Relaxed structures: ZnSe/Cd0.3125Mg0.6875S0.9375Se0.0625 on ZnSe(001)

Each layer is strained to the substrate's lattice, and an alloy is one quasirandom cell.

Bulk Cd0.3125Mg0.6875S0.9375Se0.0625, strained in its (001) plane (5 Cd, 11 Mg, 15 S and 1 Se atoms), relaxed in r2SCAN+rVV10:
32
Lattice="7.9861 0 0 0 7.9861 0 0 0 11.6935" pbc="T T T"
Cd 4 0.017 0.722
Cd 7.979 0.039 0.695
Mg 0 3.989 0.7
Cd 4.013 3.975 0.749
S 1.987 0.065 2.241
S 1.929 3.905 2.185
S 6.07 3.979 2.233
S 5.999 0.016 2.276
Mg 6.048 5.986 3.642
Mg 1.994 1.998 3.706
Mg 5.992 2.001 3.704
Cd 1.93 5.961 3.654
S 0.006 2.011 5.133
S 3.989 1.982 5.125
Se 4.045 5.97 5.188
S 7.915 6.001 5.206
Mg 0.009 0.034 6.582
Mg 3.992 0.059 6.645
Mg 3.986 3.895 6.638
Mg 0 3.989 6.587
S 1.981 0.013 8.04
S 6.012 0.075 8.005
S 6 3.908 7.995
S 1.981 3.989 8.027
Mg 1.996 5.989 9.442
Cd 6.01 5.98 9.449
Mg 1.967 2.008 9.455
Mg 5.991 1.996 9.492
S 3.979 2.001 10.845
S 7.977 2.072 10.889
S 0.07 5.946 10.945
S 3.943 5.984 10.903

A superlattice of the two layers (9 Cd, 15 Mg, 22 S, 26 Se and 24 Zn atoms), relaxed in r2SCAN:
96
Lattice="7.9861 0 0 0 7.9861 0 0 0 34.4805" pbc="T T T"
Zn 7.967 0.011 0.696
Zn 3.997 0.071 0.72
Zn 3.997 3.927 0.737
Zn 7.965 3.973 0.704
Se 1.983 0.009 2.106
Se 5.989 0.015 2.133
Se 1.981 3.981 2.114
Se 5.99 3.973 2.144
Zn 1.981 1.992 3.531
Zn 1.992 5.99 3.511
Zn 5.982 5.99 3.524
Zn 5.995 1.99 3.556
Se 3.982 1.995 4.941
Se 3.984 5.989 4.931
Se 7.984 5.989 4.931
Se 0.002 1.994 4.959
Zn 3.987 3.995 6.345
Zn 3.987 7.983 6.346
Zn 7.985 4 6.351
Zn 7.985 7.977 6.352
Se 1.996 3.995 7.761
Se 5.984 3.995 7.757
Se 1.995 7.984 7.759
Se 5.984 7.985 7.755
Zn 1.997 1.996 9.166
Zn 5.987 1.996 9.165
Zn 1.998 5.991 9.168
Zn 5.986 5.991 9.166
Se 0 1.996 10.573
Se 3.992 1.994 10.58
Se 0 5.993 10.571
Se 3.992 5.995 10.578
Zn 0.003 0 11.983
Zn 3.993 -0.001 11.996
Zn 0.003 3.996 11.976
Zn 3.992 3.997 11.98
Se 1.996 3.998 13.388
Se 5.992 3.999 13.38
Se 1.991 7.984 13.407
Se 5.999 7.982 13.399
Zn 1.989 2.006 14.802
Zn 6.003 2.005 14.788
Zn 1.983 5.983 14.815
Zn 6.007 5.983 14.807
Se 4.004 1.999 16.177
Se 7.981 2.067 16.206
Se 7.984 5.933 16.243
Se 3.999 5.986 16.196
Cd 7.971 0.027 17.833
Cd 4.016 0.007 17.875
Cd 4.021 3.985 17.888
Mg 7.976 3.98 17.87
S 1.933 3.912 19.319
S 6.008 0.017 19.438
S 1.988 0.068 19.373
S 6.071 3.977 19.387
Mg 1.993 2.004 20.828
Mg 6.002 2.008 20.842
Cd 1.941 5.97 20.789
Mg 6.064 5.981 20.774
S 3.987 2 22.238
S 0.015 2 22.252
Se 4.059 5.983 22.312
S 7.924 5.989 22.332
Mg 0.011 0.025 23.686
Mg 3.984 0.08 23.743
Mg 3.981 3.908 23.743
Mg 0.01 3.972 23.687
S 1.979 0.013 25.142
S 6.009 0.077 25.093
S 6.004 3.908 25.082
S 1.981 3.984 25.132
Mg 1.987 5.986 26.536
Cd 6.009 5.98 26.533
Mg 1.976 2.004 26.558
Mg 6.005 1.998 26.569
S 3.994 1.997 27.919
S 7.981 2.068 27.968
S 0.066 5.932 28.036
S 3.938 5.986 27.985
Cd 4.001 0.02 29.496
Cd 7.983 0.034 29.463
Cd 4.004 3.971 29.512
Mg 7.984 3.971 29.476
S 1.924 3.893 30.949
S 6.004 0.021 31.042
S 1.987 0.085 31.012
S 6.069 3.972 30.984
Cd 1.923 5.964 32.391
Mg 6.068 5.976 32.364
Mg 1.984 2.009 32.484
Mg 5.999 2.011 32.452
S 4 2.007 33.863
S 7.974 1.998 33.887
Se 4.053 5.982 33.893
S 7.915 5.983 33.939
